Relaxed structures from a DFT study of the Σ3 (112)[1-10] symmetric tilt grain boundary in rock-salt TiN

They can include metastable forms and reference structures, such as a clean host or a free molecule. Learned potentials proposed many of the starting structures, and made any amorphous part.

One form of the boundary (30 N and 30 Ti atoms), relaxed in r2SCAN:
60
Lattice="2.9926 0 0 0 7.3304 0 0 0 26.7566" pbc="T T T"
Ti 2.244 3.664 0.442
N 2.244 0.001 0.456
N 0.748 4.878 1.311
Ti 0.748 1.202 1.365
N 2.244 2.42 2.209
Ti 2.244 6.103 2.161
N 0.748 0.014 3.06
Ti 0.748 3.656 3.072
Ti 2.244 1.196 4.04
N 2.244 4.827 3.954
Ti 0.748 6.071 4.606
N 0.748 2.445 4.656
Ti 2.244 3.464 5.858
N 2.244 7.079 5.858
N 0.748 2.445 7.06
Ti 0.748 6.071 7.109
Ti 2.244 1.196 7.675
N 2.244 4.827 7.762
Ti 0.748 3.656 8.644
N 0.748 0.014 8.656
N 2.244 2.42 9.506
Ti 2.244 6.103 9.555
Ti 0.748 1.202 10.35
N 0.748 4.878 10.405
N 2.244 0.001 11.259
Ti 2.244 3.664 11.274
N 0.748 2.434 12.098
Ti 0.748 6.095 12.118
Ti 2.244 1.236 12.976
N 2.244 4.896 12.996
N 0.748 -0.001 13.834
Ti 0.748 3.666 13.82
N 2.244 2.452 14.689
Ti 2.244 6.128 14.744
Ti 0.748 1.227 15.539
N 0.748 4.91 15.588
N 2.244 7.317 16.438
Ti 2.244 3.674 16.45
N 0.748 2.503 17.332
Ti 0.748 6.134 17.419
Ti 2.244 1.259 17.985
N 2.244 4.885 18.034
N 0.748 0.252 19.236
Ti 0.748 3.867 19.236
N 2.244 4.885 20.438
Ti 2.244 1.259 20.488
N 0.748 2.503 21.14
Ti 0.748 6.134 21.054
Ti 2.244 3.674 22.022
N 2.244 7.317 22.034
Ti 0.748 1.227 22.933
N 0.748 4.91 22.885
Ti 2.244 6.128 23.729
N 2.244 2.452 23.783
N 0.748 -0.001 24.638
Ti 0.748 3.666 24.652
Ti 2.244 1.236 25.497
N 2.244 4.896 25.476
N 0.748 2.434 26.375
Ti 0.748 6.095 26.354

One form of the boundary (TiN), relaxed in r2SCAN:
{"group": "Pmma", "cell": {"a": 25.035, "b": 2.993, "c": 7.33}, "sites": [["N", "2b", 0, 0.5, 0], ["N", "2e", 0.25, 0, 0.6327], ["N", "4i", 0.0343, 0, 0.6674], ["N", "4i", 0.1041, 0, 0.9976], ["N", "4i", 0.1738, 0, 0.3264], ["N", "4j", 0.0683, 0.5, 0.3322], ["N", "4j", 0.1383, 0.5, 0.669], ["N", "4j", 0.2021, 0.5, 0.0011], ["Ti", "2d", 0, 0.5, 0.5], ["Ti", "2e", 0.25, 0, 0.1393], ["Ti", "4i", 0.0335, 0, 0.1655], ["Ti", "4i", 0.1022, 0, 0.4998], ["Ti", "4i", 0.1769, 0, 0.8319], ["Ti", "4j", 0.0706, 0.5, 0.8305], ["Ti", "4j", 0.1388, 0.5, 0.1664], ["Ti", "4j", 0.2, 0.5, 0.4959]]}

One form of the boundary (TiN), relaxed in r2SCAN:
{"group": "Pnma", "cell": {"a": 7.33, "b": 2.993, "c": 25.908}, "sites": [["N", "4c", 0.0012, 0.25, 0.0491], ["N", "4c", 0.0016, 0.25, 0.8484], ["N", "4c", 0.1656, 0.25, 0.5165], ["N", "4c", 0.167, 0.75, 0.4168], ["N", "4c", 0.168, 0.75, 0.6173], ["N", "4c", 0.1702, 0.25, 0.3175], ["N", "4c", 0.1776, 0.25, 0.713], ["Ti", "4c", 0.0025, 0.75, 0.5507], ["Ti", "4c", 0.0048, 0.75, 0.3489], ["Ti", "4c", 0.1622, 0.75, 0.8844], ["Ti", "4c", 0.1637, 0.75, 0.0842], ["Ti", "4c", 0.1686, 0.25, 0.9836], ["Ti", "4c", 0.1802, 0.25, 0.1812], ["Ti", "4c", 0.1826, 0.25, 0.7872]]}

One form of the boundary (58 N and 58 Ti atoms), relaxed in r2SCAN:
116
Lattice="5.9852 0 0 2.9926 7.3304 0 0 0 26.2354" pbc="T T T"
N 2.246 1.164 0.472
N 5.241 1.16 0.478
Ti 2.251 4.809 0.475
Ti 5.234 4.824 0.473
Ti 3.743 2.364 1.327
N 6.737 6.042 1.337
Ti 6.738 2.365 1.378
N 3.744 6.028 1.365
N 2.249 3.588 2.212
N 5.24 3.586 2.215
Ti 5.239 7.26 2.207
Ti 8.237 7.254 2.196
Ti 6.737 4.851 3.042
N 0.751 1.135 3.084
N 3.745 1.151 3.054
Ti 3.743 4.801 3.122
N 5.223 6.015 3.949
Ti 2.219 2.367 3.964
Ti 5.267 2.36 3.967
N 8.252 6.013 3.951
Ti 0.755 -0.001 4.785
N 3.744 3.635 4.806
N 6.737 3.615 4.774
Ti 6.738 7.177 4.777
N 2.279 1.06 5.663
N 5.214 1.06 5.664
Ti 2.142 4.664 5.755
Ti 5.348 4.667 5.75
Ti 3.749 2.295 6.262
N 6.737 6.011 6.32
N 2.322 3.575 7.498
N 5.155 3.574 7.495
Ti 5.335 7.243 7.495
Ti 8.132 7.239 7.49
Ti 6.733 2.641 8.359
N 3.74 6.193 8.398
N 6.731 6.2 8.633
Ti 3.737 2.469 8.686
N 2.218 1.249 9.23
N 5.257 1.253 9.241
Ti 2.274 4.977 9.199
Ti 5.203 4.967 9.193
Ti 0.746 0.097 10.09
N 6.732 3.718 10.081
Ti 3.737 0.072 10.205
N 3.74 3.771 10.185
Ti 2.219 2.499 11.012
Ti 5.259 2.505 11.032
N 5.226 6.174 11.01
N 8.236 6.169 11
Ti 6.73 4.937 11.841
N 0.744 1.283 11.876
N 3.74 1.301 11.902
Ti 3.738 4.952 11.858
N 2.241 3.745 12.749
N 5.235 3.735 12.736
Ti 2.239 0.083 12.766
Ti 5.236 0.058 12.754
Ti 3.744 2.507 13.591
Ti 6.727 2.521 13.592
N 3.736 6.17 13.596
N 6.732 6.166 13.589
Ti 5.234 4.966 14.445
N 2.241 1.288 14.455
N 5.234 1.303 14.483
Ti 2.24 4.966 14.496
Ti 0.741 0.076 15.314
Ti 3.738 0.07 15.325
N 3.738 3.745 15.333
N 6.728 3.742 15.33
Ti 2.241 2.479 16.16
Ti 5.235 2.529 16.239
N 5.233 6.179 16.172
N 8.227 6.195 16.202
N 0.726 1.317 17.069
N 3.755 1.316 17.067
Ti 3.711 4.97 17.084
Ti 6.758 4.963 17.082
Ti 5.231 0.001 17.903
Ti 2.239 0.153 17.894
N 2.241 3.716 17.892
N 5.234 3.695 17.924
N 3.764 6.271 18.781
N 6.699 6.27 18.781
Ti 3.63 2.663 18.868
Ti 6.836 2.666 18.872
N 2.241 1.319 19.437
Ti 5.229 5.035 19.38
Ti 0.846 0.092 20.608
Ti 3.643 0.088 20.613
N 3.823 3.756 20.613
N 6.655 3.755 20.616
N 5.238 1.137 21.516
Ti 2.245 4.689 21.477
N 2.247 1.13 21.75
Ti 5.241 4.861 21.804
Ti 3.774 2.363 22.31
Ti 6.703 2.353 22.317
N 6.759 6.081 22.347
N 3.72 6.078 22.358
N 2.245 3.612 23.199
Ti 8.231 7.234 23.207
N 5.238 3.559 23.303
Ti 5.241 7.258 23.323
N 0.741 1.161 24.117
N 3.752 1.157 24.128
Ti 3.719 4.825 24.149
Ti 6.759 4.831 24.129
Ti 2.247 2.393 24.959
Ti 5.24 2.378 24.975
N 5.238 6.03 25.02
N 8.234 6.047 24.994
N 3.743 3.595 25.854
N 6.737 3.585 25.867
Ti 6.739 7.247 25.884
Ti 3.742 7.272 25.872

One form of the boundary (118 N and 118 Ti atoms), relaxed in r2SCAN:
236
Lattice="8.9778 -7.3304 0 2.9926 7.3304 0 0 0 26.5077" pbc="T T T"
N 8.223 -6.134 0.219
Ti 8.235 -2.493 0.235
N 8.23 1.186 0.228
Ti 5.248 -2.482 0.255
N 2.248 1.181 0.265
N 5.244 1.174 0.264
Ti 2.229 4.85 0.253
Ti 5.238 4.844 0.273
Ti 6.737 -4.944 1.103
Ti 9.728 -4.95 1.112
N 6.735 -1.271 1.121
N 9.724 -1.279 1.119
Ti 6.735 2.379 1.111
N 3.743 6.058 1.128
N 3.746 -1.28 1.157
Ti 3.742 2.381 1.167
Ti 8.236 -0.051 1.928
Ti 11.225 -0.038 1.924
N 5.232 -3.713 1.974
N 8.234 -3.71 1.955
Ti 2.247 -0.055 2.007
Ti 5.234 -0.057 2.017
N 2.25 3.608 1.996
N 5.239 3.609 2.013
N 0.757 1.175 2.832
N 6.727 1.163 2.827
N 9.723 1.171 2.799
Ti 3.744 4.878 2.839
Ti 3.726 -2.511 2.914
Ti 6.731 -2.5 2.859
Ti 9.741 -2.504 2.877
N 3.745 1.151 2.887
Ti 8.233 -4.938 3.667
N 8.239 -1.298 3.691
N 11.22 -1.29 3.682
Ti 8.201 2.391 3.675
N 2.253 -1.292 3.76
N 5.227 -1.292 3.755
Ti 2.308 2.399 3.766
Ti 5.21 2.385 3.762
N 6.745 -3.695 4.548
Ti 9.736 -0.071 4.543
N 9.743 -3.702 4.565
Ti 0.716 -0.102 4.569
Ti 6.771 -0.091 4.565
Ti 3.737 0.031 4.61
N 3.729 3.648 4.57
N 6.717 3.663 4.607
N 8.234 -6.223 5.436
N 8.234 1.113 5.44
Ti 5.343 -2.577 5.495
N 2.215 1.069 5.479
N 5.276 1.072 5.479
Ti 5.093 4.679 5.547
Ti 8.249 -2.539 5.569
Ti 2.247 4.726 5.646
Ti 6.743 -4.989 6.075
Ti 9.753 -5.01 6.081
N 6.765 -1.281 6.139
N 9.736 -1.267 6.121
Ti 6.712 2.342 6.088
N 3.715 6.044 6.138
N 5.257 -3.897 7.279
N 8.22 -3.914 7.282
Ti 8.256 -0.198 7.294
Ti 11.194 -0.198 7.292
Ti 2.106 -0.104 7.348
Ti 5.378 -0.107 7.343
N 5.324 3.568 7.344
N 2.146 3.556 7.357
Ti 3.749 2.622 8.213
N 3.749 -1.157 8.256
Ti 9.695 -4.879 8.547
N 6.757 -1.162 8.496
N 9.713 -1.167 8.51
Ti 6.761 2.445 8.541
N 3.716 6.173 8.498
Ti 6.734 -4.88 8.551
Ti 5.283 4.942 9.045
Ti 5.227 -2.395 9.072
N 2.249 1.226 9.1
N 5.232 1.228 9.095
Ti 2.227 4.917 9.108
N 8.214 -6.118 9.214
Ti 8.216 -2.396 9.159
N 8.243 1.217 9.217
Ti 3.744 0.07 9.945
N 3.749 3.69 9.959
N 6.725 -3.597 10.083
N 9.721 -3.602 10.081
Ti 0.729 0.043 10.075
Ti 6.749 0.047 10.086
Ti 9.726 0.051 10.085
N 6.74 3.743 10.058
N 2.257 -1.186 10.872
N 5.226 -1.178 10.888
N 8.225 -1.195 10.94
N 11.222 -1.199 10.931
Ti 2.266 2.472 10.898
Ti 5.213 2.48 10.888
Ti 8.229 -4.84 10.985
Ti 8.231 2.499 10.989
Ti 3.738 -2.396 11.742
Ti 3.747 4.911 11.745
Ti 6.724 -2.414 11.759
Ti 9.725 -2.421 11.772
N 0.753 1.267 11.806
N 3.744 1.257 11.757
N 6.729 1.275 11.807
N 9.719 1.268 11.83
Ti 2.256 0.043 12.64
Ti 5.233 0.053 12.649
N 2.248 3.706 12.636
N 5.238 3.709 12.629
N 5.233 -3.609 12.669
N 8.227 -3.6 12.688
Ti 8.22 0.036 12.693
Ti 11.221 0.05 12.694
Ti 6.733 -4.844 13.527
Ti 9.741 -4.85 13.506
N 3.74 -1.186 13.482
N 6.726 -1.174 13.518
N 9.723 -1.181 13.519
Ti 3.735 2.493 13.489
Ti 6.722 2.482 13.509
N 3.747 6.134 13.473
N 8.228 -6.058 14.382
Ti 5.235 -2.379 14.365
Ti 8.228 -2.381 14.421
N 2.247 1.279 14.373
N 5.236 1.271 14.375
N 8.225 1.28 14.411
Ti 2.242 4.95 14.366
Ti 5.233 4.944 14.357
N 9.721 -3.608 15.25
Ti 0.746 0.038 15.178
Ti 3.735 0.051 15.182
N 3.736 3.71 15.209
N 6.739 3.713 15.227
N 6.732 -3.609 15.266
Ti 6.737 0.057 15.27
Ti 9.723 0.055 15.261
Ti 8.226 -4.878 16.093
N 2.247 -1.171 16.053
N 5.243 -1.163 16.081
N 8.225 -1.151 16.141
N 11.213 -1.175 16.086
Ti 2.23 2.504 16.131
Ti 5.239 2.5 16.113
Ti 8.244 2.511 16.168
Ti 3.769 -2.391 16.929
N 0.75 1.29 16.935
N 3.732 1.298 16.945
Ti 3.737 4.938 16.92
Ti 6.76 -2.385 17.016
Ti 9.662 -2.399 17.02
N 6.743 1.292 17.009
N 9.717 1.292 17.014
N 8.241 -3.648 17.824
Ti 2.235 0.071 17.796
Ti 5.2 0.091 17.819
Ti 11.254 0.102 17.823
N 2.228 3.702 17.818
N 5.225 3.695 17.802
N 5.253 -3.663 17.861
Ti 8.234 -0.031 17.864
N 3.737 -1.113 18.694
N 6.694 -1.072 18.732
N 9.755 -1.069 18.733
Ti 6.627 2.577 18.749
N 3.737 6.223 18.69
Ti 6.877 -4.679 18.801
Ti 3.721 2.539 18.822
Ti 9.723 -4.726 18.9
Ti 5.259 -2.342 19.342
Ti 2.217 5.01 19.334
Ti 5.227 4.989 19.329
N 8.255 -6.044 19.392
N 2.234 1.267 19.374
N 5.205 1.281 19.392
Ti 0.777 0.198 20.546
Ti 3.715 0.198 20.547
N 3.75 3.914 20.535
N 6.714 3.897 20.533
N 6.647 -3.568 20.598
N 9.825 -3.556 20.61
Ti 6.593 0.107 20.596
Ti 9.864 0.104 20.602
Ti 8.222 -2.622 21.467
N 8.221 1.157 21.509
N 8.254 -6.173 21.752
Ti 5.209 -2.445 21.795
N 2.257 1.167 21.764
N 5.213 1.162 21.75
Ti 2.276 4.879 21.801
Ti 5.237 4.88 21.805
Ti 6.687 -4.942 22.299
N 6.739 -1.228 22.348
Ti 6.744 2.395 22.326
Ti 9.743 -4.917 22.362
N 9.721 -1.226 22.354
Ti 3.754 2.396 22.413
N 3.727 -1.217 22.471
N 3.757 6.118 22.468
N 8.221 -3.69 23.213
Ti 8.226 -0.07 23.199
N 5.231 -3.743 23.312
Ti 2.245 -0.051 23.339
Ti 5.222 -0.047 23.339
Ti 11.242 -0.043 23.329
N 2.25 3.602 23.335
N 5.246 3.597 23.337
Ti 6.758 -2.48 24.142
N 6.745 1.178 24.142
N 9.713 1.186 24.126
Ti 3.74 -2.499 24.243
Ti 9.705 -2.472 24.152
N 0.748 1.199 24.185
N 3.746 1.195 24.194
Ti 3.742 4.84 24.239
Ti 8.224 -4.911 24.999
N 8.227 -1.257 25.011
Ti 2.245 2.421 25.026
Ti 5.246 2.414 25.013
Ti 8.232 2.396 24.995
N 2.252 -1.268 25.084
N 5.241 -1.275 25.061
N 11.217 -1.267 25.06
N 6.733 -3.709 25.883
N 9.723 -3.706 25.889
Ti 0.749 -0.05 25.948
Ti 6.737 -0.053 25.903
Ti 3.751 -0.036 25.947
Ti 9.715 -0.043 25.894
N 3.743 3.6 25.942
N 6.737 3.609 25.923

The boundary's supercell (120 N and 120 Ti atoms), relaxed in r2SCAN:
240
Lattice="5.9852 7.3304 0 -5.9852 7.3304 0 0 0 26.7566" pbc="T T T"
Ti -0.749 3.668 0.443
Ti 2.243 3.669 0.443
Ti -0.75 10.999 0.443
Ti 2.244 10.998 0.443
N -3.742 7.332 0.456
N -0.749 7.332 0.456
N 2.244 7.331 0.456
N 5.236 7.332 0.456
N -2.245 4.878 1.31
N 0.747 4.878 1.31
N 3.74 4.878 1.31
N 0.747 12.208 1.31
Ti 0.747 1.201 1.368
Ti -2.246 8.532 1.369
Ti 0.747 8.532 1.369
Ti 3.74 8.532 1.368
N -0.749 2.422 2.208
Ti -3.741 6.104 2.162
Ti -0.748 6.104 2.161
Ti 2.244 6.104 2.161
N -3.742 9.752 2.209
N -0.749 9.752 2.209
N 2.244 9.752 2.208
Ti -0.749 13.435 2.162
Ti -2.245 3.656 3.076
Ti 0.747 3.655 3.076
N -5.238 7.346 3.061
N -2.245 7.346 3.061
N 0.748 7.346 3.061
N 3.74 7.346 3.061
Ti -2.245 10.986 3.076
Ti 0.748 10.986 3.076
Ti -0.749 1.194 4.049
N -3.741 4.828 3.952
N -0.748 4.828 3.952
N 2.244 4.828 3.952
Ti -3.741 8.524 4.049
Ti -0.749 8.525 4.049
Ti 2.244 8.524 4.048
N -0.749 12.158 3.952
Ti -2.245 6.072 4.608
Ti 0.748 6.072 4.608
Ti 3.74 6.072 4.608
Ti 0.748 13.402 4.608
N 0.748 2.446 4.656
N -2.245 9.776 4.656
N 0.748 9.776 4.655
N 3.741 9.777 4.656
Ti -0.748 3.467 5.858
Ti 2.245 3.467 5.858
N -3.741 7.083 5.858
N -0.748 7.084 5.858
N 2.245 7.083 5.858
N 5.237 7.084 5.857
Ti -0.748 10.798 5.857
Ti 2.245 10.797 5.857
N 0.749 2.445 7.058
Ti -2.244 6.07 7.106
Ti 0.749 6.07 7.106
Ti 3.742 6.07 7.106
N -2.243 9.775 7.058
N 0.749 9.775 7.058
N 3.742 9.775 7.058
Ti 0.749 13.401 7.106
Ti -0.747 1.192 7.665
Ti -3.74 8.523 7.664
Ti -0.747 8.523 7.664
Ti 2.246 8.523 7.664
N -3.74 4.826 7.762
N -0.747 4.826 7.762
N 2.246 4.826 7.762
N -0.747 12.156 7.762
Ti -2.243 3.654 8.638
Ti 0.749 3.654 8.638
Ti -2.244 10.984 8.639
Ti 0.749 10.984 8.639
N -5.236 7.344 8.653
N -2.243 7.344 8.653
N 0.749 7.344 8.653
N 3.742 7.344 8.653
N -0.747 2.42 9.506
N -3.74 9.751 9.506
N -0.747 9.751 9.506
N 2.245 9.751 9.506
Ti -3.74 6.102 9.552
Ti -0.747 6.102 9.552
Ti 2.246 6.102 9.553
Ti -0.747 13.432 9.553
Ti 0.75 1.2 10.345
Ti -2.243 8.53 10.345
Ti 0.749 8.53 10.346
Ti 3.742 8.531 10.345
N -2.243 4.877 10.404
N 0.749 4.876 10.404
N 3.742 4.876 10.404
N 0.749 12.207 10.404
Ti -0.747 3.666 11.271
Ti 2.246 3.667 11.271
N -3.74 7.33 11.258
N -0.747 7.33 11.258
N 2.246 7.33 11.258
N 5.238 7.33 11.258
Ti -0.747 10.997 11.27
Ti 2.246 10.997 11.271
N 0.749 2.433 12.097
Ti -2.243 6.097 12.117
Ti 0.749 6.097 12.117
Ti 3.741 6.096 12.117
N -2.243 9.764 12.097
N 0.749 9.764 12.097
N 3.742 9.764 12.097
Ti 0.75 13.426 12.117
Ti -0.747 1.232 12.975
N -3.74 4.895 12.995
N -0.747 4.895 12.996
N 2.245 4.895 12.995
Ti -3.74 8.563 12.975
Ti -0.747 8.563 12.975
Ti 2.246 8.563 12.975
N -0.747 12.226 12.995
Ti -2.244 3.662 13.821
Ti 0.75 3.662 13.821
N -5.236 7.329 13.834
N -2.244 7.329 13.834
N 0.749 7.329 13.834
N 3.742 7.329 13.834
Ti -2.243 10.992 13.822
Ti 0.749 10.992 13.822
N -0.747 2.452 14.688
Ti -3.74 6.129 14.747
Ti -0.747 6.128 14.747
Ti 2.246 6.129 14.747
N -3.74 9.783 14.688
N -0.747 9.783 14.689
N 2.245 9.783 14.688
Ti -0.747 13.46 14.747
Ti 0.749 1.226 15.54
Ti -2.244 8.557 15.54
Ti 0.748 8.557 15.54
Ti 3.741 8.557 15.54
N -2.244 4.909 15.587
N 0.749 4.909 15.587
N 3.742 4.909 15.587
N 0.749 12.239 15.587
N -3.74 7.315 16.439
N -0.748 7.315 16.439
N 2.245 7.315 16.439
N 5.238 7.315 16.44
Ti -0.748 3.675 16.454
Ti 2.245 3.675 16.454
Ti -0.747 11.005 16.454
Ti 2.245 11.005 16.454
N 0.749 2.502 17.33
N -2.244 9.833 17.33
N 0.748 9.833 17.33
N 3.741 9.833 17.33
Ti -2.244 6.136 17.426
Ti 0.749 6.136 17.427
Ti 3.741 6.136 17.427
Ti 0.749 13.466 17.427
Ti -0.748 1.259 17.986
N -3.741 4.884 18.034
N -0.748 4.884 18.034
N 2.245 4.884 18.034
Ti -3.74 8.589 17.986
Ti -0.748 8.589 17.986
Ti 2.245 8.589 17.986
N -0.748 12.215 18.034
Ti -2.245 3.863 19.236
Ti 0.748 3.863 19.235
N -5.237 7.577 19.235
N -2.245 7.578 19.236
N 0.748 7.577 19.236
N 3.741 7.577 19.236
Ti -2.245 11.194 19.236
Ti 0.748 11.194 19.236
N -3.742 4.886 20.437
N -0.749 4.886 20.437
N 2.243 4.886 20.437
N -0.749 12.216 20.437
Ti -0.749 1.26 20.484
Ti -3.742 8.59 20.485
Ti -0.749 8.591 20.485
Ti 2.244 8.591 20.485
Ti -2.246 6.138 21.043
Ti 0.747 6.138 21.042
Ti 3.74 6.138 21.043
Ti 0.747 13.469 21.043
N 0.747 2.504 21.14
N -2.246 9.835 21.14
N 0.747 9.834 21.14
N 3.74 9.835 21.14
Ti -0.749 3.677 22.017
Ti 2.244 3.677 22.017
N -3.742 7.316 22.031
N -0.749 7.316 22.031
N 2.243 7.316 22.031
N 5.236 7.316 22.031
Ti -0.749 11.007 22.017
Ti 2.243 11.007 22.017
Ti 0.747 1.228 22.931
N -2.245 4.91 22.884
N 0.747 4.91 22.884
N 3.74 4.91 22.884
Ti -2.246 8.558 22.931
Ti 0.747 8.558 22.931
Ti 3.74 8.558 22.931
N 0.747 12.24 22.884
Ti -3.742 6.13 23.724
Ti -0.749 6.131 23.724
Ti 2.243 6.131 23.724
Ti -0.75 13.46 23.724
N -0.749 2.454 23.782
N -3.742 9.784 23.782
N -0.749 9.784 23.782
N 2.243 9.784 23.782
Ti -2.246 3.663 24.649
Ti 0.747 3.663 24.649
N -5.238 7.331 24.636
N -2.246 7.331 24.636
N 0.747 7.331 24.636
N 3.74 7.331 24.636
Ti -2.246 10.994 24.649
Ti 0.747 10.994 24.65
Ti -0.75 1.234 25.495
N -3.742 4.897 25.475
N -0.749 4.897 25.475
N 2.243 4.897 25.475
Ti -3.741 8.565 25.495
Ti -0.749 8.564 25.495
Ti 2.243 8.564 25.495
N -0.749 12.227 25.475
N 0.747 2.435 26.374
Ti -2.246 6.098 26.354
Ti 0.747 6.098 26.354
Ti 3.74 6.098 26.354
N -2.245 9.765 26.374
N 0.747 9.765 26.374
N 3.74 9.765 26.374
Ti 0.747 13.429 26.354

The cleaved cell (30 N and 30 Ti atoms), relaxed in r2SCAN:
60
Lattice="2.9926 0 0 0 7.3304 0 0 0 39.7566" pbc="T T F"
N 0.75 4.755 6.541
Ti 2.247 3.747 7.199
N 0.75 2.363 7.997
Ti 0.75 5.992 8.016
Ti 2.247 1.249 8.838
N 2.247 4.866 8.872
N 0.75 7.311 9.704
Ti 0.75 3.637 9.784
N 2.247 2.379 10.578
Ti 2.247 6.09 10.584
Ti 0.75 1.165 11.431
N 0.75 4.857 11.473
Ti 2.247 3.621 12.335
N 2.247 7.29 12.32
N 0.75 2.398 13.177
Ti 0.75 6.056 13.189
Ti 2.247 1.194 14.055
N 2.247 4.852 14.06
Ti 0.75 3.622 14.902
N 0.75 7.282 14.905
N 2.247 2.405 15.765
Ti 2.247 6.082 15.821
Ti 0.75 1.179 16.608
N 0.75 4.863 16.661
Ti 2.247 3.627 17.529
N 2.247 7.27 17.514
N 0.75 2.449 18.402
Ti 0.75 6.079 18.493
Ti 2.247 1.208 19.062
N 2.247 4.832 19.114
N 0.75 0.199 20.311
Ti 0.75 3.812 20.314
N 2.247 4.823 21.517
Ti 2.247 1.196 21.566
Ti 0.75 6.064 22.145
N 0.75 2.441 22.222
Ti 2.247 3.608 23.099
N 2.247 7.26 23.111
Ti 0.75 1.168 24.014
N 0.75 4.849 23.967
Ti 2.247 6.081 24.802
N 2.247 2.394 24.867
Ti 0.75 3.62 25.725
N 0.75 7.268 25.722
Ti 2.247 1.161 26.574
N 2.247 4.835 26.568
N 0.75 2.392 27.445
Ti 0.75 6.04 27.428
Ti 2.247 3.593 28.335
N 2.247 7.285 28.29
Ti 0.75 1.189 29.175
N 0.75 4.806 29.179
Ti 2.247 6.059 29.973
N 2.247 2.403 30.06
Ti 0.75 3.676 30.911
N 0.75 7.291 30.891
Ti 2.247 1.086 31.75
N 2.247 4.785 31.766
Ti 0.75 6.163 32.555
N 2.247 7.176 33.216
